Relaxed structures from a DFT study of SiClI adsorbed on Si-terminated IrSi(011) (axes b < a < c)

They can include metastable forms and reference structures, such as a clean host or a free molecule. Learned potentials proposed many of the starting structures, and made any amorphous part.

A slab (ClIIr48Si49), relaxed in rev-vdW-DF2 with the first 48 atoms held:
99
Lattice="13.176 0 0 -5.5698 11.9409 0 0 0 22.5" pbc="T T F"
Si 6.923 2.416 6
Si -0.296 2.818 6
Si 2.237 5.401 6
Si 8.194 5.803 6
Si -2.449 8.386 6
Si 3.507 8.788 6
Si 6.04 11.371 6
Si -1.179 11.774 6
Ir 0.398 0.6 6.788
Ir 4.62 2.107 6.788
Ir 8.888 3.585 6.788
Ir -0.066 5.092 6.788
Ir 4.201 6.571 6.788
Ir 8.423 8.078 6.788
Ir -0.485 9.556 6.788
Ir 3.737 11.063 6.788
Ir 6.696 0.194 7.05
Ir 10.963 1.672 7.05
Ir 2.009 3.179 7.05
Ir 6.277 4.657 7.05
Ir -2.677 6.164 7.05
Ir 1.59 7.643 7.05
Ir 5.812 9.15 7.05
Ir -3.096 10.628 7.05
Si 2.703 0.961 7.837
Si 8.66 1.364 7.837
Si 11.193 3.947 7.837
Si 3.973 4.349 7.837
Si 6.506 6.932 7.837
Si -0.713 7.334 7.837
Si 1.82 9.917 7.837
Si 7.777 10.319 7.837
Si 12.434 0.724 8.916
Si 5.215 1.126 8.916
Si 7.747 3.709 8.916
Si 0.528 4.111 8.916
Si 3.061 6.694 8.916
Si 9.018 7.096 8.916
Si -1.625 9.68 8.916
Si 4.331 10.082 8.916
Ir 10.131 0.415 9.704
Ir 1.222 1.894 9.704
Ir 5.444 3.401 9.704
Ir 9.712 4.879 9.704
Ir 0.758 6.386 9.704
Ir 5.025 7.864 9.704
Ir -3.929 9.371 9.704
Ir 0.339 10.849 9.704
Ir 3.315 0.003 9.919
Ir 7.52 1.506 9.916
Ir -1.377 2.97 9.906
Ir 2.854 4.503 9.936
Ir 7.113 5.963 9.91
Ir -1.851 7.469 9.906
Ir 6.644 10.461 9.914
Ir 2.419 8.948 9.954
Si 9.509 2.653 10.745
Si -1.174 5.256 10.73
Si 7.323 8.243 10.747
Si 0.113 8.633 10.727
Si 2.623 11.245 10.742
Si -4.549 11.61 10.741
Si 3.503 2.28 10.764
Si 4.816 5.649 10.75
Si 0.131 2.147 11.879
Si 6.132 2.51 11.885
Si 8.59 5.134 11.88
Si 1.47 5.495 11.869
Si 3.936 8.114 11.865
Si -3.209 8.476 11.882
Si -0.753 11.108 11.881
Si 5.266 11.469 11.882
Ir 6.852 0.308 12.618
Ir 10.991 1.868 12.598
Ir 2.167 3.286 12.621
Ir 6.261 4.863 12.564
Ir -2.526 6.254 12.581
Ir 5.977 9.25 12.591
Ir -3.053 10.81 12.586
Ir 1.669 7.8 12.718
Ir 4.202 1.351 12.827
Ir 8.369 2.895 12.796
Ir -0.479 4.341 12.767
Ir 8.017 7.326 12.814
Ir -0.962 8.837 12.815
Ir 3.32 10.312 12.78
Ir 7.506 11.841 12.803
Ir 3.705 5.859 13.084
Si 9.114 0.651 13.406
Si 1.869 1.061 13.428
Si 10.352 4.054 13.412
Si 5.718 7.053 13.436
Si 8.239 9.612 13.411
Si 0.974 10.051 13.432
Si 4.423 3.612 13.475
Si -0.318 6.604 13.501
Si 2.504 6.988 14.727
I 0.427 6.078 16.112
Cl 3.401 8.155 16.199

A slab (ClIIr48Si49), relaxed in rev-vdW-DF2 with the first 48 atoms held:
99
Lattice="13.176 0 0 -5.5698 11.9409 0 0 0 22.5" pbc="T T F"
Si 6.923 2.416 6
Si -0.296 2.818 6
Si 2.237 5.401 6
Si 8.194 5.803 6
Si -2.449 8.386 6
Si 3.507 8.788 6
Si 6.04 11.371 6
Si -1.179 11.774 6
Ir 0.398 0.6 6.788
Ir 4.62 2.107 6.788
Ir 8.888 3.585 6.788
Ir -0.066 5.092 6.788
Ir 4.201 6.571 6.788
Ir 8.423 8.078 6.788
Ir -0.485 9.556 6.788
Ir 3.737 11.063 6.788
Ir 6.696 0.194 7.05
Ir 10.963 1.672 7.05
Ir 2.009 3.179 7.05
Ir 6.277 4.657 7.05
Ir -2.677 6.164 7.05
Ir 1.59 7.643 7.05
Ir 5.812 9.15 7.05
Ir -3.096 10.628 7.05
Si 2.703 0.961 7.837
Si 8.66 1.364 7.837
Si 11.193 3.947 7.837
Si 3.973 4.349 7.837
Si 6.506 6.932 7.837
Si -0.713 7.334 7.837
Si 1.82 9.917 7.837
Si 7.777 10.319 7.837
Si 12.434 0.724 8.916
Si 5.215 1.126 8.916
Si 7.747 3.709 8.916
Si 0.528 4.111 8.916
Si 3.061 6.694 8.916
Si 9.018 7.096 8.916
Si -1.625 9.68 8.916
Si 4.331 10.082 8.916
Ir 10.131 0.415 9.704
Ir 1.222 1.894 9.704
Ir 5.444 3.401 9.704
Ir 9.712 4.879 9.704
Ir 0.758 6.386 9.704
Ir 5.025 7.864 9.704
Ir -3.929 9.371 9.704
Ir 0.339 10.849 9.704
Ir 7.539 1.513 9.933
Ir -1.377 2.978 9.911
Ir 2.834 4.484 9.909
Ir 7.108 5.966 9.945
Ir -1.846 7.475 9.915
Ir 2.432 8.959 9.919
Ir 6.637 10.462 9.916
Ir -2.26 11.928 9.909
Si 3.506 2.275 10.733
Si 4.798 5.652 10.722
Si 7.311 8.259 10.744
Si 0.138 8.624 10.742
Si -4.55 11.61 10.746
Si 9.499 2.663 10.756
Si -1.167 5.258 10.752
Si 2.621 11.234 10.766
Si 0.107 2.156 11.883
Si 6.162 2.497 11.861
Si 8.635 5.132 11.862
Si 1.478 5.491 11.887
Si 3.933 8.125 11.881
Si -3.22 8.488 11.883
Si -0.75 11.103 11.88
Si 5.25 11.47 11.885
Ir 6.858 0.302 12.625
Ir 10.95 1.884 12.567
Ir 2.166 3.274 12.606
Ir -2.51 6.27 12.601
Ir 1.636 7.827 12.586
Ir 5.971 9.265 12.615
Ir -3.067 10.825 12.6
Ir 6.358 4.816 12.664
Ir 4.208 1.355 12.764
Ir -0.473 4.345 12.821
Ir 3.728 5.851 12.814
Ir 8.009 7.327 12.786
Ir -0.981 8.858 12.805
Ir 3.323 10.31 12.831
Ir 7.487 11.855 12.797
Ir 8.391 2.878 13.093
Si 1.865 1.069 13.416
Si 10.404 4.074 13.447
Si -0.247 6.63 13.416
Si 5.661 7.066 13.424
Si 8.231 9.61 13.406
Si 0.989 10.018 13.43
Si 9.112 0.632 13.477
Si 4.392 3.619 13.48
Si 7.123 4 14.697
Cl 5.244 3.254 15.725
I 8.086 5.369 16.525

A slab (ClIIr48Si49), relaxed in rev-vdW-DF2 with the first 48 atoms held:
99
Lattice="13.176 0 0 -5.5698 11.9409 0 0 0 22.5" pbc="T T F"
Si 6.923 2.416 6
Si -0.296 2.818 6
Si 2.237 5.401 6
Si 8.194 5.803 6
Si -2.449 8.386 6
Si 3.507 8.788 6
Si 6.04 11.371 6
Si -1.179 11.774 6
Ir 0.398 0.6 6.788
Ir 4.62 2.107 6.788
Ir 8.888 3.585 6.788
Ir -0.066 5.092 6.788
Ir 4.201 6.571 6.788
Ir 8.423 8.078 6.788
Ir -0.485 9.556 6.788
Ir 3.737 11.063 6.788
Ir 6.696 0.194 7.05
Ir 10.963 1.672 7.05
Ir 2.009 3.179 7.05
Ir 6.277 4.657 7.05
Ir -2.677 6.164 7.05
Ir 1.59 7.643 7.05
Ir 5.812 9.15 7.05
Ir -3.096 10.628 7.05
Si 2.703 0.961 7.837
Si 8.66 1.364 7.837
Si 11.193 3.947 7.837
Si 3.973 4.349 7.837
Si 6.506 6.932 7.837
Si -0.713 7.334 7.837
Si 1.82 9.917 7.837
Si 7.777 10.319 7.837
Si 12.434 0.724 8.916
Si 5.215 1.126 8.916
Si 7.747 3.709 8.916
Si 0.528 4.111 8.916
Si 3.061 6.694 8.916
Si 9.018 7.096 8.916
Si -1.625 9.68 8.916
Si 4.331 10.082 8.916
Ir 10.131 0.415 9.704
Ir 1.222 1.894 9.704
Ir 5.444 3.401 9.704
Ir 9.712 4.879 9.704
Ir 0.758 6.386 9.704
Ir 5.025 7.864 9.704
Ir -3.929 9.371 9.704
Ir 0.339 10.849 9.704
Ir 7.52 1.498 9.906
Ir 2.841 4.491 9.911
Ir 7.116 5.972 9.918
Ir -1.855 7.472 9.918
Ir 2.429 8.947 9.915
Ir -2.253 11.937 9.907
Ir 11.787 2.972 9.964
Ir 6.665 10.483 9.955
Si 3.521 2.276 10.749
Si 9.479 2.667 10.724
Si 4.824 5.64 10.742
Si 0.135 8.623 10.743
Si 2.628 11.227 10.733
Si -4.532 11.619 10.718
Si -1.178 5.27 10.756
Si 7.303 8.248 10.769
Si 0.118 2.152 11.865
Si 6.158 2.514 11.881
Si 8.619 5.147 11.877
Si 1.458 5.499 11.882
Si 3.935 8.121 11.884
Si -3.244 8.475 11.884
Si -0.789 11.103 11.88
Si 5.272 11.459 11.867
Ir 6.834 0.291 12.582
Ir 2.176 3.282 12.583
Ir 6.317 4.844 12.59
Ir -2.517 6.281 12.628
Ir 1.616 7.837 12.596
Ir 5.963 9.253 12.639
Ir -3.117 10.828 12.556
Ir 4.211 1.359 12.818
Ir 11.026 1.82 12.786
Ir 8.41 2.887 12.814
Ir -0.483 4.341 12.805
Ir 3.697 5.87 12.801
Ir 8.004 7.322 12.83
Ir -1.006 8.864 12.794
Ir 3.313 10.315 12.792
Ir 7.495 11.823 13.004
Si 9.048 0.641 13.4
Si 1.907 1.077 13.409
Si 4.434 3.644 13.417
Si 10.344 4.091 13.436
Si -0.257 6.628 13.418
Si 5.666 7.031 13.431
Si 0.97 10.021 13.411
Si 8.224 9.584 13.474
Si 11.955 0.986 14.754
Cl 5.217 11.87 16.135
I 0.08 2.558 16.211

A slab (ClIIr48Si49), relaxed in rev-vdW-DF2 with the first 48 atoms held:
99
Lattice="13.176 0 0 -5.5698 11.9409 0 0 0 22.5" pbc="T T F"
Si 6.923 2.416 6
Si -0.296 2.818 6
Si 2.237 5.401 6
Si 8.194 5.803 6
Si -2.449 8.386 6
Si 3.507 8.788 6
Si 6.04 11.371 6
Si -1.179 11.774 6
Ir 0.398 0.6 6.788
Ir 4.62 2.107 6.788
Ir 8.888 3.585 6.788
Ir -0.066 5.092 6.788
Ir 4.201 6.571 6.788
Ir 8.423 8.078 6.788
Ir -0.485 9.556 6.788
Ir 3.737 11.063 6.788
Ir 6.696 0.194 7.05
Ir 10.963 1.672 7.05
Ir 2.009 3.179 7.05
Ir 6.277 4.657 7.05
Ir -2.677 6.164 7.05
Ir 1.59 7.643 7.05
Ir 5.812 9.15 7.05
Ir -3.096 10.628 7.05
Si 2.703 0.961 7.837
Si 8.66 1.364 7.837
Si 11.193 3.947 7.837
Si 3.973 4.349 7.837
Si 6.506 6.932 7.837
Si -0.713 7.334 7.837
Si 1.82 9.917 7.837
Si 7.777 10.319 7.837
Si 12.434 0.724 8.916
Si 5.215 1.126 8.916
Si 7.747 3.709 8.916
Si 0.528 4.111 8.916
Si 3.061 6.694 8.916
Si 9.018 7.096 8.916
Si -1.625 9.68 8.916
Si 4.331 10.082 8.916
Ir 10.131 0.415 9.704
Ir 1.222 1.894 9.704
Ir 5.444 3.401 9.704
Ir 9.712 4.879 9.704
Ir 0.758 6.386 9.704
Ir 5.025 7.864 9.704
Ir -3.929 9.371 9.704
Ir 0.339 10.849 9.704
Ir 7.526 1.512 9.907
Ir -1.375 2.98 9.911
Ir 2.836 4.491 9.915
Ir 7.11 5.956 9.906
Ir -1.84 7.481 9.918
Ir -2.259 11.926 9.918
Ir 2.437 8.979 9.955
Ir 6.642 10.446 9.962
Si 3.513 2.275 10.743
Si 9.506 2.661 10.749
Si -1.173 5.263 10.743
Si 4.819 5.635 10.733
Si 7.342 8.226 10.724
Si 2.632 11.251 10.719
Si 0.143 8.612 10.77
Si -4.541 11.608 10.757
Si 0.123 2.154 11.882
Si 6.151 2.486 11.879
Si 8.607 5.151 11.881
Si 1.452 5.508 11.884
Si 3.909 8.129 11.866
Si -3.222 8.495 11.877
Si -0.761 11.091 11.884
Si 5.262 11.467 11.864
Ir 6.887 0.26 12.556
Ir 10.987 1.869 12.586
Ir 2.175 3.285 12.596
Ir 6.306 4.823 12.581
Ir -2.524 6.28 12.591
Ir 1.621 7.825 12.642
Ir -3.058 10.823 12.628
Ir 4.214 1.343 12.794
Ir 8.383 2.899 12.818
Ir -0.487 4.34 12.803
Ir 3.703 5.87 12.793
Ir 7.993 7.349 12.813
Ir -0.991 8.858 12.832
Ir 5.921 9.269 12.774
Ir 7.5 11.847 12.806
Ir 3.305 10.3 13.009
Si 9.102 0.693 13.41
Si 1.871 1.077 13.418
Si 4.428 3.623 13.411
Si 10.36 4.066 13.418
Si -0.268 6.615 13.432
Si 5.688 6.979 13.398
Si 8.267 9.611 13.434
Si 0.966 10.013 13.475
Si 4.784 9.754 14.748
Cl 4.34 8.242 16.131
I 5.682 11.591 16.2

A slab (ClIIr48Si49), relaxed in rev-vdW-DF2 with the first 48 atoms held:
99
Lattice="13.176 0 0 -5.5698 11.9409 0 0 0 22.5" pbc="T T F"
Si 6.923 2.416 6
Si -0.296 2.818 6
Si 2.237 5.401 6
Si 8.194 5.803 6
Si -2.449 8.386 6
Si 3.507 8.788 6
Si 6.04 11.371 6
Si -1.179 11.774 6
Ir 0.398 0.6 6.788
Ir 4.62 2.107 6.788
Ir 8.888 3.585 6.788
Ir -0.066 5.092 6.788
Ir 4.201 6.571 6.788
Ir 8.423 8.078 6.788
Ir -0.485 9.556 6.788
Ir 3.737 11.063 6.788
Ir 6.696 0.194 7.05
Ir 10.963 1.672 7.05
Ir 2.009 3.179 7.05
Ir 6.277 4.657 7.05
Ir -2.677 6.164 7.05
Ir 1.59 7.643 7.05
Ir 5.812 9.15 7.05
Ir -3.096 10.628 7.05
Si 2.703 0.961 7.837
Si 8.66 1.364 7.837
Si 11.193 3.947 7.837
Si 3.973 4.349 7.837
Si 6.506 6.932 7.837
Si -0.713 7.334 7.837
Si 1.82 9.917 7.837
Si 7.777 10.319 7.837
Si 12.434 0.724 8.916
Si 5.215 1.126 8.916
Si 7.747 3.709 8.916
Si 0.528 4.111 8.916
Si 3.061 6.694 8.916
Si 9.018 7.096 8.916
Si -1.625 9.68 8.916
Si 4.331 10.082 8.916
Ir 10.131 0.415 9.704
Ir 1.222 1.894 9.704
Ir 5.444 3.401 9.704
Ir 9.712 4.879 9.704
Ir 0.758 6.386 9.704
Ir 5.025 7.864 9.704
Ir -3.929 9.371 9.704
Ir 0.339 10.849 9.704
Ir -1.375 2.971 9.918
Ir 2.839 4.497 9.907
Ir 7.114 5.965 9.911
Ir -1.85 7.476 9.915
Ir 2.424 8.941 9.907
Ir 6.649 10.466 9.918
Ir 3.321 0.023 9.956
Ir 7.525 1.49 9.963
Si 3.514 2.297 10.718
Si -1.174 5.26 10.743
Si 4.819 5.646 10.749
Si 7.317 8.248 10.743
Si 0.133 8.62 10.732
Si 2.655 11.211 10.724
Si 9.519 2.652 10.755
Si -4.543 11.598 10.769
Si 0.122 2.135 11.884
Si 6.144 2.51 11.865
Si 8.612 5.139 11.882
Si 1.465 5.471 11.88
Si 3.921 8.136 11.881
Si -3.235 8.492 11.884
Si -0.776 11.114 11.867
Si 5.266 11.48 11.877
Ir 11.001 1.867 12.627
Ir 2.2 3.245 12.557
Ir 6.3 4.853 12.585
Ir -2.512 6.27 12.595
Ir 1.62 7.808 12.581
Ir 5.965 9.265 12.591
Ir -3.066 10.809 12.641
Ir 6.804 0.314 12.782
Ir 8.383 2.89 12.803
Ir -0.473 4.328 12.794
Ir 3.697 5.884 12.818
Ir 8.002 7.325 12.802
Ir -0.984 8.855 12.792
Ir 3.306 10.334 12.814
Ir 7.498 11.843 12.831
Ir 4.186 1.342 13.004
Si 9.15 0.656 13.436
Si 4.415 3.677 13.41
Si 10.36 4.061 13.418
Si -0.259 6.608 13.41
Si 5.673 7.051 13.417
Si 8.222 9.6 13.431
Si 1.001 9.963 13.399
Si 1.848 1.057 13.474
Si 5.658 0.799 14.75
Cl -0.365 11.231 16.131
I 6.532 2.644 16.206
